Relaxed crystal structures

W7MoSe16 (P-6m2), relaxed in r2SCAN+rVV10:
{"group": "P-6m2", "cell": {"a": 6.602, "c": 13.143}, "sites": [["W", "1a", 0, 0, 0], ["W", "3j", 0.5, 0.5, 0], ["W", "3k", 0.8327, 0.1673, 0.5], ["Mo", "1d", "1/3", "2/3", 0.5], ["Se", "2g", 0, 0, 0.3737], ["Se", "2h", "1/3", "2/3", 0.1267], ["Se", "6n", 0.5001, 0.4999, 0.3734], ["Se", "6n", 0.8333, 0.1667, 0.1267]]}

Mo4BS8Br3 (P-6), relaxed in r2SCAN+rVV10:
{"group": "P-6", "cell": {"a": 6.347, "c": 9.933}, "sites": [["Mo", "1e", "2/3", "1/3", 0], ["Mo", "3j", 0.1658, 0.3337, 0], ["S", "2g", 0, 0, 0.1563], ["S", "6l", 0.5016, 0, 0.1566], ["B", "1b", 0, 0, 0.5], ["Br", "3k", 0.2973, -0.0038, 0.5]]}

Mo8BS16Br3 (R32), relaxed in r2SCAN+rVV10:
{"group": "R32", "cell": {"a": 6.347, "c": 48.45}, "sites": [["Mo", "6c", 0, 0, 0.2309], ["Mo", "18f", 0.1662, 0.3335, 0.1025], ["S", "6c", 0, 0, 0.0704], ["S", "18f", 0.5011, 0, 0.0704], ["S", "6c", 0, 0, 0.1346], ["S", "18f", 0.5004, 0, 0.1346], ["B", "3a", 0, 0, 0], ["Br", "9d", 0.2993, 0, 0]]}

Mo4BS8Br3 (P-6), relaxed in r2SCAN+D3:
{"group": "P-6", "cell": {"a": 6.344, "c": 9.94}, "sites": [["Mo", "1e", "2/3", "1/3", 0], ["Mo", "3j", 0.1659, 0.3337, 0], ["S", "2g", 0, 0, 0.156], ["S", "6l", 0.5015, 0, 0.1564], ["B", "1b", 0, 0, 0.5], ["Br", "3k", 0.2972, -0.0037, 0.5]]}

Mo8BS16Cl3 (R32), relaxed in r2SCAN+rVV10:
{"group": "R32", "cell": {"a": 6.342, "c": 47.717}, "sites": [["Mo", "6c", 0, 0, 0.2319], ["Mo", "18f", 0.1664, 0.3336, 0.1014], ["S", "6c", 0, 0, 0.069], ["S", "18f", 0.501, 0, 0.0688], ["S", "6c", 0, 0, 0.1341], ["S", "18f", 0.5004, 0.0001, 0.1341], ["B", "3a", 0, 0, 0], ["Cl", "9d", 0.2749, 0, 0]]}

Mo4BS8Cl3 (P-6), relaxed in r2SCAN+rVV10:
{"group": "P-6", "cell": {"a": 6.339, "c": 9.678}, "sites": [["Mo", "1e", "2/3", "1/3", 0], ["Mo", "3j", 0.1661, 0.334, 0], ["S", "2g", 0, 0, 0.1602], ["S", "6l", 0.5014, 0.0001, 0.161], ["B", "1b", 0, 0, 0.5], ["Cl", "3k", 0.2571, -0.0328, 0.5]]}

Mo8BS16Br3 (P-3), relaxed in r2SCAN+rVV10:
{"group": "P-3", "cell": {"a": 6.347, "c": 31.954}, "sites": [["B", "2d", "1/3", "2/3", 0.0526], ["Br", "6g", 0.6385, 0.6788, 0.0526], ["S", "2d", "1/3", "2/3", 0.1594], ["S", "6g", 0.8344, 0.6666, 0.1594], ["Mo", "2d", "2/3", "1/3", 0.2081], ["Mo", "6g", 0.1661, 0.3331, 0.208], ["S", "2d", "1/3", "2/3", 0.2567], ["S", "6g", 0.8338, 0.6667, 0.2567], ["S", "2d", "2/3", "1/3", 0.354], ["S", "6g", 0.1667, 0.3333, 0.354], ["Mo", "2d", "1/3", "2/3", 0.4027], ["Mo", "6g", 0.8333, 0.6667, 0.4027], ["S", "2d", "2/3", "1/3", 0.4514], ["S", "6g", 0.1667, 0.3333, 0.4514]]}

Mo8BS16Br3 (R3), relaxed in r2SCAN+rVV10:
{"group": "R3", "cell": {"a": 6.349, "c": 48.384}, "sites": [["B", "3a", 0, 0, 0], ["Br", "9b", 0.297, -0.0043, 0], ["Mo", "3a", 0, 0, 0.7692], ["Mo", "9b", 0.1662, 0.3335, 0.1026], ["Mo", "3a", 0, 0, 0.5641], ["Mo", "9b", 0.1662, 0.3335, 0.8974], ["S", "3a", 0, 0, 0.0705], ["S", "9b", 0.5012, 0, 0.0704], ["S", "3a", 0, 0, 0.1347], ["S", "9b", 0.5004, 0, 0.1347], ["S", "3a", 0, 0, 0.9295], ["S", "9b", 0.5012, 0, 0.9296], ["S", "3a", 0, 0, 0.8653], ["S", "9b", 0.5004, 0, 0.8653]]}
